Relaxed structures from a DFT study of the gas-phase silylation ScCp3 + SiH4 → Sc(SiH3)Cp2 + CpH

They can include metastable forms and fragments. Learned potentials proposed many of the starting structures.

The products' complex (15 C, 19 H, 1 Sc and 1 Si atoms, singlet), relaxed in ωB97X-D3(BJ):
36
pbc="F F F"
Sc 0.6 -0.321 0.334
C 2.242 -2.148 0.217
H 2.204 -2.925 0.982
C 2.981 -0.947 0.284
H 3.623 -0.637 1.108
C 2.715 -0.198 -0.89
H 3.141 0.775 -1.139
C 1.832 -0.964 -1.699
H 1.46 -0.681 -2.685
C 1.534 -2.165 -1.014
H 0.896 -2.972 -1.374
C 0.361 1.886 1.391
H 0.387 2.786 0.776
C -0.797 1.139 1.725
H -1.814 1.354 1.397
C -0.398 0.053 2.542
H -1.06 -0.697 2.974
C 1.009 0.116 2.695
H 1.624 -0.587 3.258
C 1.477 1.255 1.987
H 2.513 1.587 1.915
C -1.403 2.559 -1.39
H -1.075 3.595 -1.285
C -0.528 1.439 -1.788
H 0.524 1.543 -2.065
C -1.258 0.294 -1.822
H -0.923 -0.692 -2.151
C -2.678 0.606 -1.439
H -3.375 0.337 -2.254
C -2.651 2.087 -1.186
H -3.521 2.67 -0.877
Si -1.324 -2.191 0.464
H -1.714 -2.88 -0.82
H -0.935 -3.337 1.362
H -2.66 -1.765 1.022
H -3.006 0.027 -0.556
